Relaxed structures: Pm-3m HoHg(100) on P4/nmm WO3(001)

2 cells of HoHg(100) on 1 of WO3(001), with [01-1] along [100]; the film is strained by +2.4% and +2.4% in the plane and −3.0% along its normal. The learned potential PET-MAD placed the film on the substrate, for up to three pairs of terminations. DFT then relaxed up to 6 Å on each side of the interface, with the rest of the substrate held and the rest of the film rigid, and the same atoms of each slab alone.

The strained slab of Pm-3m HoHg(100) alone (8 Hg and 8 Ho atoms), relaxed in r2SCAN+rVV10:
16
Lattice="5.3025 0 0 0 5.3025 0 0 0 25.6" pbc="T T F"
Ho 5.082 0.157 6.803
Ho 2.43 2.808 6.803
Hg 2.43 0.157 8.262
Hg 5.081 2.808 8.262
Ho 5.08 0.154 10.219
Ho 2.428 2.805 10.219
Hg 2.427 0.155 11.962
Hg 5.078 2.806 11.962
Ho 5.078 0.155 13.737
Ho 2.427 2.806 13.737
Hg 2.428 0.162 15.541
Hg 5.079 2.813 15.541
Ho 5.078 0.148 17.392
Ho 2.427 2.8 17.392
Hg 2.423 0.146 18.992
Hg 5.074 2.797 18.992
